Relaxed structures: Cmcm InBr(010) on Pm-3m BaSnO3(100)

4 cells of InBr(010) on 5 of BaSnO3(100), with [001] along [012]; the film is strained by +2.5% and +1.5% in the plane and −1.4% along its normal. The learned potential PET-MAD placed the film on the substrate, for up to three pairs of terminations. DFT then relaxed up to 6 Å on each side of the interface, with the rest of the substrate held and the rest of the film rigid, and the same atoms of each slab alone.

The interface (25 Ba, 32 Br, 32 In, 75 O and 25 Sn atoms), relaxed in r2SCAN+rVV10:
189
Lattice="4.1233 8.2465 0 -8.2465 4.1233 0 0 0 56" pbc="T T F"
O -2.065 2.06 6.659
O -6.188 6.183 6.659
O -2.065 6.183 6.659
O 2.059 6.183 6.659
O -2.065 10.307 6.659
Ba -8.245 4.122 6.783
Ba -4.122 4.122 6.783
Ba 0.001 4.122 6.783
Ba -4.122 8.245 6.783
Ba 0.001 8.245 6.783
Sn -2.063 2.059 8.698
O 0 2.06 8.719
O -6.184 4.122 8.719
O -2.061 4.122 8.719
Sn -6.186 6.183 8.698
O -4.123 6.183 8.719
Sn -2.063 6.183 8.698
O 0 6.183 8.719
Sn 2.061 6.183 8.698
O -6.184 8.245 8.719
O -2.061 8.245 8.719
O 2.062 8.245 8.719
O -4.123 10.307 8.719
Sn -2.063 10.306 8.698
O 0 10.307 8.719
O -2.063 2.062 10.768
Ba -4.126 4.12 10.797
Ba -0.003 4.12 10.797
O -6.186 6.185 10.768
O -2.063 6.185 10.768
O 2.061 6.185 10.768
Ba -4.126 8.244 10.797
Ba -0.002 8.244 10.797
Ba 4.121 8.244 10.797
O -2.063 10.309 10.768
O -4.123 2.062 12.832
Sn -2.062 2.062 12.832
O 0 2.062 12.832
O -6.185 4.123 12.832
O -2.062 4.123 12.832
O 2.062 4.123 12.832
Sn -6.185 6.185 12.832
O -4.123 6.185 12.832
Sn -2.062 6.185 12.832
O 0 6.185 12.832
Sn 2.062 6.185 12.832
O -2.062 8.247 12.832
O 2.062 8.246 12.832
O -4.123 10.308 12.832
Sn -2.062 10.308 12.832
Ba 0 0 14.893
O -2.062 2.062 14.893
Ba -4.123 4.123 14.893
Ba 0 4.123 14.893
O -6.185 6.185 14.893
O -2.062 6.185 14.893
O 2.062 6.185 14.893
Ba -4.123 8.246 14.893
Ba 0 8.246 14.893
O -2.062 10.308 14.893
O -4.123 2.062 16.955
Sn -2.062 2.062 16.955
O 0 2.062 16.955
O -6.185 4.123 16.955
O -2.062 4.123 16.955
O 2.062 4.123 16.955
Sn -6.185 6.185 16.955
O -4.123 6.185 16.955
Sn -2.062 6.185 16.955
O 0 6.185 16.955
Sn 2.062 6.185 16.955
O -2.062 8.247 16.955
O 2.062 8.246 16.955
O -4.123 10.308 16.955
Sn -2.062 10.308 16.955
Ba 0 0 19.016
O -2.062 2.062 19.016
Ba -4.123 4.123 19.016
Ba 0 4.123 19.016
O -6.185 6.185 19.016
O -2.062 6.185 19.016
O 2.062 6.185 19.016
Ba -4.123 8.246 19.016
Ba 0 8.246 19.016
O -2.062 10.308 19.016
O -2.055 8.245 21.029
O -4.127 2.074 21.07
Sn -2.061 2.063 21.085
O -0.004 2.065 21.105
O -6.21 4.108 21.103
O -2.047 4.128 21.131
Sn -6.186 6.179 21.073
O -4.115 6.162 21.076
Sn -2.058 6.19 21.079
O 0.001 6.183 21.083
Sn 2.061 6.184 21.082
O -6.173 8.25 21.087
O 2.05 8.244 21.064
O -4.127 10.306 21.103
Sn -2.068 10.298 21.072
Ba 0.022 8.246 23.043
Ba -4.127 4.127 23.103
O -6.144 6.204 23.107
Ba -4.161 8.24 23.115
O -2.027 10.165 23.147
Ba -0.01 0.005 23.151
O -2.131 1.957 23.156
Ba 0.024 4.103 23.166
O 2.023 6.241 23.189
O -2.027 6.335 23.163
O 0.001 2.008 25.015
O -6.114 4.113 24.961
O -2.114 4.13 24.952
Sn -2.005 2.122 25.24
Sn -6.212 6.147 25.184
Sn -2.144 6.12 25.212
O -4.123 6.394 25.197
O -6.174 8.187 25.171
Sn -2.058 10.382 25.188
Sn 2.076 6.13 25.289
O -0.037 10.073 25.349
O -4.051 10.166 25.283
O -0.125 6.349 25.508
O 1.881 8.3 25.514
O -2.014 8.27 25.747
In -0.005 8.24 26.545
In -4.22 8.356 27.015
In -6.098 5.475 28.003
In -1.832 2.831 28.075
Br -2.798 5.557 28.201
Br -1.348 10.885 28.17
Br 3.74 8.372 28.456
Br 0.634 4.043 28.554
Br 0.154 7.802 29.113
Br -2.218 2.804 30.814
Br -5.833 5.347 30.797
Br -4.202 9.036 30.796
In -2.832 6.197 31.05
In -1.137 10.117 30.962
In 3.22 8.046 31.185
In 1.207 4.038 31.342
In 0.027 1.987 33.771
In -4.096 4.049 33.771
In 2.089 6.111 33.771
In -2.034 8.172 33.771
Br -1.004 5.083 34.309
Br -5.127 7.144 34.309
Br 1.058 9.206 34.309
Br -3.065 11.268 34.309
Br 0.03 1.989 36.728
Br -4.094 4.051 36.728
Br 2.091 6.112 36.728
Br -2.032 8.174 36.728
In -1.008 5.083 37.272
In -5.131 7.145 37.272
In 1.054 9.206 37.272
In -3.07 11.268 37.272
In -2.034 3.018 39.79
In -6.158 5.08 39.79
In 0.027 7.141 39.79
In -4.096 9.203 39.79
Br 1.058 4.052 40.329
Br -3.065 6.113 40.329
Br 3.12 8.175 40.329
Br -1.004 10.237 40.329
Br -2.032 3.02 42.748
Br -6.155 5.081 42.748
Br 0.03 7.143 42.748
Br -4.094 9.205 42.748
In 1.054 4.052 43.292
In -3.07 6.114 43.292
In 3.115 8.175 43.292
In -1.008 10.237 43.292
In 0.033 1.986 45.856
In -4.09 4.048 45.856
In 2.095 6.11 45.856
In -2.029 8.171 45.856
Br -0.999 5.088 46.369
Br -5.123 7.15 46.369
Br 1.062 9.211 46.369
Br -3.061 11.273 46.369
Br 0.026 1.988 48.819
Br -4.098 4.05 48.819
Br 2.087 6.111 48.819
Br -2.036 8.173 48.819
In -1.009 5.074 49.346
In -5.132 7.135 49.346
In 1.053 9.197 49.346
In -3.07 11.258 49.346

The strained slab of Cmcm InBr(010) alone (32 Br and 32 In atoms), relaxed in r2SCAN+rVV10:
64
Lattice="4.1233 8.2465 0 -8.2465 4.1233 0 0 0 35.84" pbc="T T F"
In -2.078 2.961 7.146
In -6.201 5.022 7.149
In -4.14 9.145 7.148
In -0.014 7.086 7.152
Br 1.005 3.999 7.679
Br -3.104 6.05 7.684
Br 3.076 8.111 7.686
Br -1.056 10.182 7.681
Br -2.083 2.957 10.082
Br -6.202 5.031 10.086
Br -0.017 7.094 10.088
Br -4.143 9.144 10.085
In 1.018 3.994 10.627
In -3.102 6.054 10.631
In 3.082 8.117 10.633
In -1.04 10.178 10.629
In -0.019 1.937 13.174
In -4.143 3.998 13.174
In 2.042 6.06 13.174
In -2.081 8.121 13.174
Br -1.05 5.032 13.713
Br -5.173 7.094 13.713
Br 1.012 9.155 13.713
Br -3.112 11.217 13.713
Br -0.017 1.938 16.131
Br -4.14 4 16.131
Br 2.045 6.061 16.131
Br -2.079 8.123 16.131
In -1.054 5.032 16.676
In -5.178 7.094 16.676
In 1.007 9.155 16.676
In -3.116 11.217 16.676
In -2.081 2.967 19.194
In -6.204 5.029 19.194
In -0.019 7.091 19.194
In -4.143 9.152 19.194
Br 1.012 4.001 19.733
Br -3.112 6.063 19.733
Br 3.073 8.124 19.733
Br -1.05 10.186 19.733
Br -2.079 2.969 22.151
Br -6.202 5.031 22.151
Br -0.017 7.092 22.151
Br -4.14 9.154 22.151
In 1.007 4.001 22.696
In -3.116 6.063 22.696
In 3.069 8.125 22.696
In -1.054 10.186 22.696
In -0.014 1.935 25.259
In -4.137 3.997 25.259
In 2.048 6.059 25.259
In -2.075 8.12 25.259
Br -1.046 5.037 25.773
Br -5.169 7.099 25.773
Br 1.016 9.161 25.773
Br -3.107 11.222 25.773
Br -0.021 1.937 28.223
Br -4.144 3.999 28.223
Br 2.041 6.061 28.223
Br -2.082 8.122 28.223
In -1.055 5.023 28.75
In -5.178 7.084 28.75
In 1.007 9.146 28.75
In -3.117 11.208 28.75

The interface (25 Ba, 32 Br, 32 In, 75 O and 25 Sn atoms), relaxed in r2SCAN+rVV10:
189
Lattice="4.1233 8.2465 0 -8.2465 4.1233 0 0 0 56" pbc="T T F"
O -0.001 2.059 6.544
O -6.182 4.122 6.544
O -2.059 4.122 6.544
O -4.124 6.182 6.544
O -0.001 6.182 6.544
O -6.182 8.245 6.544
O -2.059 8.245 6.544
O 2.064 8.245 6.544
O -4.124 10.306 6.544
O -0.001 10.306 6.544
Sn -2.063 2.06 6.562
Sn -6.187 6.184 6.562
Sn -2.063 6.184 6.562
Sn 2.06 6.184 6.562
Sn -2.063 10.307 6.562
Ba -4.125 4.12 8.535
Ba -0.002 4.12 8.535
Ba -4.125 8.243 8.535
Ba -0.002 8.243 8.535
Ba 4.122 8.243 8.535
O -2.062 2.061 8.589
O -6.185 6.184 8.589
O -2.062 6.184 8.589
O 2.062 6.184 8.589
O -2.062 10.307 8.589
O -4.123 2.061 10.645
O 0.001 2.061 10.645
O -6.183 4.122 10.645
O -2.059 4.122 10.645
O -4.123 6.184 10.645
O 0.001 6.184 10.645
O -6.183 8.245 10.645
O -2.059 8.245 10.645
O 2.064 8.245 10.645
O -4.122 10.308 10.645
Sn -2.061 2.06 10.65
Sn -6.184 6.183 10.65
Sn -2.061 6.183 10.65
Sn 2.062 6.183 10.65
Sn -2.061 10.306 10.65
Ba 0 0 12.705
O -2.062 2.062 12.705
Ba -4.123 4.123 12.705
Ba 0 4.123 12.705
O -6.185 6.185 12.705
O -2.062 6.185 12.705
O 2.062 6.185 12.705
Ba -4.123 8.246 12.705
Ba 0 8.246 12.705
O -2.062 10.308 12.705
O -4.123 2.062 14.767
Sn -2.062 2.062 14.767
O 0 2.062 14.767
O -6.185 4.123 14.767
O -2.062 4.123 14.767
O 2.062 4.123 14.767
Sn -6.185 6.185 14.767
O -4.123 6.185 14.767
Sn -2.062 6.185 14.767
O 0 6.185 14.767
Sn 2.062 6.185 14.767
O -2.062 8.247 14.767
O 2.062 8.246 14.767
O -4.123 10.308 14.767
Sn -2.062 10.308 14.767
Ba 0 0 16.828
O -2.062 2.062 16.828
Ba -4.123 4.123 16.828
Ba 0 4.123 16.828
O -6.185 6.185 16.828
O -2.062 6.185 16.828
O 2.062 6.185 16.828
Ba -4.123 8.246 16.828
Ba 0 8.246 16.828
O -2.062 10.308 16.828
O -4.123 2.062 18.89
Sn -2.062 2.062 18.89
O 0 2.062 18.89
O -6.185 4.123 18.89
O -2.062 4.123 18.89
O 2.062 4.123 18.89
Sn -6.185 6.185 18.89
O -4.123 6.185 18.89
Sn -2.062 6.185 18.89
O 0 6.185 18.89
Sn 2.062 6.185 18.89
O -2.062 8.247 18.89
O 2.062 8.246 18.89
O -4.123 10.308 18.89
Sn -2.062 10.308 18.89
O -2.086 2.031 20.945
Ba -4.128 4.115 20.935
Ba 0.005 4.131 20.935
O -6.185 6.185 20.934
O -2.037 6.216 20.945
Ba 0 8.247 20.943
Ba -4.121 8.256 20.932
Ba -4.126 12.361 20.932
O 2.084 6.195 20.96
O -2.084 10.299 20.96
O 0.007 2.064 22.932
O -2.062 4.124 22.936
O -4.13 6.185 22.932
Sn -2.059 2.059 23.006
O -6.182 4.105 23
O 2.059 4.143 23
Sn -6.185 6.186 22.985
Sn -2.064 6.189 23.005
O 0.014 6.207 23.025
O 2.07 8.23 23.05
O -2.07 8.265 23.05
O -0.014 10.288 23.025
Sn 2.074 6.189 23.051
O -4.123 10.309 23.107
Sn -2.074 10.305 23.051
Ba 0.083 0.19 24.969
O -2.006 2.095 25.014
Ba -4.067 4.083 24.965
Ba -0.057 4.167 24.965
O -6.184 6.185 25.002
O -2.117 6.153 25.014
Ba -4.207 8.06 24.969
Ba -0.001 8.248 25.003
O 1.998 6.134 25.157
O -1.998 10.36 25.157
In 2.389 6.617 27.331
In -2.395 9.885 27.333
Br -3.663 2.091 28.094
In -0.462 2.573 28.128
In -3.687 5.688 28.129
Br -0.474 6.176 28.089
Br -6.668 4.393 28.289
Br -5.72 7.991 28.289
Br 2.239 7.442 30.76
Br -2.269 9.105 30.766
Br -0.251 2.911 30.918
Br -3.903 5.381 30.92
In -3.374 1.987 31.176
In -0.743 6.286 31.162
In -7.252 4.046 31.329
In -5.122 8.338 31.332
In -2.087 4.146 33.838
In -6.21 6.208 33.838
In -0.025 8.269 33.838
In -4.149 10.331 33.838
Br -1.056 1.056 34.376
Br -5.179 3.118 34.376
Br 1.005 5.18 34.376
Br -3.118 7.241 34.376
Br -2.085 4.148 36.795
Br -6.208 6.209 36.795
Br -0.023 8.271 36.795
Br -4.146 10.333 36.795
In -1.061 1.057 37.34
In -5.184 3.118 37.34
In 1.001 5.18 37.34
In -3.122 7.242 37.34
In -0.025 3.115 39.858
In -4.149 5.177 39.858
In 2.036 7.238 39.858
In -2.087 9.3 39.858
Br -3.118 2.087 40.396
Br -7.241 4.149 40.396
Br -1.056 6.21 40.396
Br -5.179 8.272 40.396
Br -0.023 3.117 42.815
Br -4.146 5.178 42.815
Br 2.039 7.24 42.815
Br -2.085 9.302 42.815
In -3.122 2.088 43.36
In -7.246 4.149 43.36
In -1.061 6.211 43.36
In -5.184 8.273 43.36
In -2.081 4.145 45.923
In -6.205 6.207 45.923
In -0.02 8.268 45.923
In -4.143 10.33 45.923
Br -1.052 1.062 46.437
Br -5.175 3.124 46.437
Br 1.01 5.185 46.437
Br -3.114 7.247 46.437
Br -2.089 4.147 48.887
Br -6.212 6.208 48.887
Br -0.027 8.27 48.887
Br -4.15 10.332 48.887
In -1.061 1.047 49.414
In -5.185 3.109 49.414
In 1 5.171 49.414
In -3.123 7.232 49.414
